Relaxed point defects in LaLi3I6 (C2/m)

Each is one defect in a periodic cell, named by the atoms that it adds and removes. Nearby atoms may have rearranged, and its site needn't be the most stable one. Unless it was free, the lattice is the bulk crystal's, which may come from another functional.

Te in place of one I atom (I29La5Li15Te, charge -1), loosely relaxed in r2SCAN+rVV10:
50
Lattice="-10.0193 0 7.1919 0 12.913 0 -8.6099 6.4565 -7.2131" pbc="T T T"
La -8.512 6.622 -7.09
I -7.454 12.93 -5.365
Te -7.393 8.634 -5.284
I -11.148 10.757 -5.275
I -11.139 15.05 -5.256
I -7.42 17.171 -5.271
Li -6.286 6.571 -3.765
Li -9.731 8.375 -3.769
Li -6.314 10.684 -3.766
Li -13.612 6.46 -3.61
Li -9.883 12.887 -3.604
Li -13.624 14.912 -3.611
Li -6.187 14.931 -3.641
Li -9.873 17.382 -3.63
I -4.925 4.293 -1.962
I -12.367 8.62 -1.97
I -4.899 8.646 -1.892
I -8.708 10.764 -1.892
I -12.367 12.916 -1.877
I -4.925 12.89 -1.924
I -8.664 15.065 -1.928
I -12.378 17.191 -1.934
I -8.627 6.416 -1.826
La -3.71 6.444 -0.015
La -11.18 6.479 -0.019
La -14.937 12.877 0.01
La -7.431 12.887 -0.025
I -9.97 12.927 1.818
I -6.246 2.171 1.911
I -9.96 4.3 1.908
I -13.694 6.463 1.88
I -6.273 6.461 1.854
I -9.953 8.619 1.937
I -13.641 10.75 1.911
I -6.256 10.732 1.936
I -2.579 12.852 1.853
I -13.695 15.08 1.905
Li -8.746 1.97 3.608
Li -12.433 4.439 3.608
Li -4.998 4.454 3.586
Li -8.733 6.456 3.587
Li -8.776 10.958 3.638
Li -12.418 12.886 3.628
Li -12.436 8.526 3.652
I -11.233 2.158 5.214
I -7.49 4.291 5.216
I -11.176 6.461 5.345
I -7.498 8.611 5.261
I -11.181 10.801 5.267
I -7.456 12.908 5.305

Te in place of one I atom (I29La5Li15Te, charge +1), loosely relaxed in r2SCAN+rVV10:
50
Lattice="-10.0193 0 7.1919 0 12.913 0 -8.6099 6.4565 -7.2131" pbc="T T T"
I -11.128 10.791 -5.265
I -7.382 12.801 -5.308
I -11.187 15.14 -5.334
I -7.531 17.073 -5.328
I -11.257 6.675 -5.14
Li -6.104 6.337 -3.951
Li -9.898 12.977 -3.666
Li -6.153 14.906 -3.61
Li -9.898 17.33 -3.567
Li -13.534 6.541 -3.544
Li -5.899 11.053 -3.493
Li -10.19 8.717 -3.26
I -8.604 6.578 -2.051
I -4.943 8.575 -2.148
I -4.959 4.29 -1.974
I -8.528 10.739 -2.005
I -12.431 17.207 -1.95
I -12.33 12.938 -1.893
I -8.652 15.09 -1.94
I -4.8 12.961 -1.75
I -12.487 8.655 -1.725
I -16.081 6.823 -1.094
La -11.05 6.362 -0.067
La -3.75 6.483 -0.075
La -0.441 12.68 0.027
La -14.893 12.942 -0.034
La -7.424 12.95 -0.001
Te -16.905 8.32 1.097
I -6.288 6.5 1.802
I -9.917 8.559 1.844
I -9.893 4.238 1.9
I -13.536 6.301 1.879
I -13.623 10.789 1.893
I -9.959 12.917 1.862
I -13.708 15.088 1.925
I -6.283 2.135 2.091
I -6.269 10.857 2.081
Li -8.858 10.662 3.277
Li -8.827 2.163 3.533
Li -12.431 8.354 3.528
Li -12.456 12.944 3.479
Li -5.028 4.565 3.556
Li -8.712 6.483 3.6
Li -5.019 8.437 3.574
Li -12.415 4.359 3.658
I -11.146 10.617 5.052
I -11.224 2.093 5.202
I -7.497 4.377 5.185
I -11.163 6.415 5.346
I -7.489 8.684 5.262

Te in place of one I atom (I29La5Li15Te, charge +3), loosely relaxed in r2SCAN+rVV10:
50
Lattice="-10.0193 0 7.1919 0 12.913 0 -8.6099 6.4565 -7.2131" pbc="T T T"
I -11.038 6.618 -5.338
I -11.063 10.81 -5.278
I -7.453 12.965 -5.302
I -11.156 15.17 -5.281
I -7.292 17.257 -5.208
Li -13.495 10.897 -3.691
Li -9.933 13.006 -3.583
Li -9.901 17.33 -3.615
Li -6.176 14.861 -3.472
Li -10.027 8.678 -3.44
Li -6.246 11.099 -3.405
Li -6.044 6.116 -3.264
I -5.032 8.517 -2.078
I -8.573 6.552 -1.993
I -12.329 8.605 -1.968
I -8.648 10.779 -1.958
I -12.434 17.184 -2
I -8.674 15.156 -1.911
I -4.837 4.154 -1.764
I -12.441 12.888 -1.83
I -4.855 12.881 -1.769
I -16.051 19.327 -1.849
I -16.243 10.648 -1.698
La -11.065 6.35 -0.154
La -0.095 12.625 -0.052
La -7.472 12.982 0.003
La -14.959 13.143 0.008
La -3.799 6.523 0.079
Te -15.391 8.436 0.15
I -13.86 6.415 1.72
I -10.211 8.675 1.784
I -10.087 12.935 1.829
I -6.355 6.412 1.941
I -14.055 10.561 1.859
I -6.298 2.198 2.02
I -6.303 10.786 1.967
I -10.089 4.367 2.102
I -13.647 15.083 2.074
Li -8.903 10.704 3.157
Li -8.846 2.049 3.376
Li -8.967 6.737 3.404
Li -4.887 12.932 3.463
Li -5.038 8.445 3.579
Li -12.531 8.334 3.668
Li -12.365 13.206 3.83
Li -12.346 4.268 4.04
I -11.321 10.758 5.054
I -7.654 8.651 5.196
I -11.241 6.501 5.39
I -11.06 2.178 5.477

Te in place of one I atom (I29La5Li15Te, atomic moments summing to 0.5 μB), loosely relaxed in r2SCAN+rVV10:
50
Lattice="-10.0193 0 7.1919 0 12.913 0 -8.6099 6.4565 -7.2131" pbc="T T T"
La -8.611 19.356 -7.206
I -7.424 12.924 -5.382
I -11.125 6.556 -5.315
Te -7.232 8.615 -5.334
I -11.09 10.741 -5.281
I -11.124 15.078 -5.282
I -7.434 17.155 -5.299
Li -6.176 6.454 -3.691
Li -6.195 10.81 -3.744
Li -13.641 6.473 -3.585
Li -9.863 12.932 -3.641
Li -6.17 14.9 -3.636
Li -9.873 17.383 -3.634
Li -10.11 8.561 -3.439
I -4.927 4.298 -1.967
I -8.634 10.737 -1.998
I -12.343 17.227 -1.965
I -16.06 6.484 -1.857
I -8.638 6.539 -1.924
I -12.451 8.634 -1.871
I -4.87 8.63 -1.919
I -12.333 12.913 -1.897
I -4.906 12.881 -1.908
I -8.64 15.073 -1.936
La -3.693 6.449 -0.027
La -11.136 6.464 -0.018
La -14.912 12.918 -0.029
La -7.426 12.897 -0.03
I -13.701 6.46 1.834
I -6.263 6.45 1.838
I -9.965 12.903 1.822
I -6.24 2.15 1.92
I -9.953 4.281 1.91
I -9.938 8.616 1.909
I -13.689 10.723 1.872
I -6.221 10.773 1.943
I -13.685 15.073 1.908
Li -8.742 1.993 3.588
Li -12.453 4.439 3.593
Li -5.004 4.467 3.582
Li -8.72 6.47 3.579
Li -4.991 8.45 3.575
Li -12.425 8.465 3.615
Li -8.715 10.942 3.605
Li -12.453 12.905 3.574
I -11.23 2.137 5.227
I -7.503 4.307 5.23
I -7.477 8.642 5.239
I -11.194 10.756 5.216
I -11.168 6.441 5.311

Te in place of one I atom (I29La5Li15Te, charge +2, atomic moments summing to 0.6 μB), loosely relaxed in r2SCAN+rVV10:
50
Lattice="-10.0193 0 7.1919 0 12.913 0 -8.6099 6.4565 -7.2131" pbc="T T T"
I -11.062 6.644 -5.313
I -7.502 13.039 -5.34
I -11.148 15.19 -5.284
I -11.066 10.793 -5.215
I -7.307 17.302 -5.194
Li -13.58 10.997 -3.633
Li -9.95 13.034 -3.574
Li -9.883 17.361 -3.589
Li -6.284 11.199 -3.495
Li -6.139 14.909 -3.503
Li -10.126 8.654 -3.337
Li -6.035 6.121 -3.22
I -5.009 8.5 -2.006
I -8.623 10.762 -1.983
I -12.42 17.206 -2.008
I -8.641 6.562 -1.926
I -12.459 8.63 -1.886
I -8.659 15.149 -1.911
I -12.387 12.937 -1.805
I -4.864 12.877 -1.771
I -4.822 4.132 -1.746
La -11.175 6.373 -0.077
La -0.056 12.797 0.002
La -14.986 13.035 -0.038
La -7.48 12.969 0.002
La -3.699 6.494 0.056
Te -15.781 8.239 0.16
I -9.965 4.282 1.925
I -13.663 6.197 1.945
I -6.295 6.505 1.857
I -10.158 8.631 1.873
I -14.225 10.482 1.861
I -10.064 12.903 1.855
I -6.251 2.172 1.977
I -6.321 10.795 1.988
I -13.662 14.98 2.046
Li -8.953 10.68 3.257
Li -8.802 2.113 3.357
Li -4.876 0.037 3.471
Li -8.814 6.583 3.504
Li -12.544 8.294 3.643
Li -5.029 8.47 3.592
Li -12.361 4.35 3.793
Li -12.372 13.144 3.827
I -7.53 4.415 5.141
I -7.576 8.71 5.237
I -11.287 10.792 5.157
I -7.452 12.778 5.284
I -11.055 2.229 5.37
I -11.173 6.474 5.367
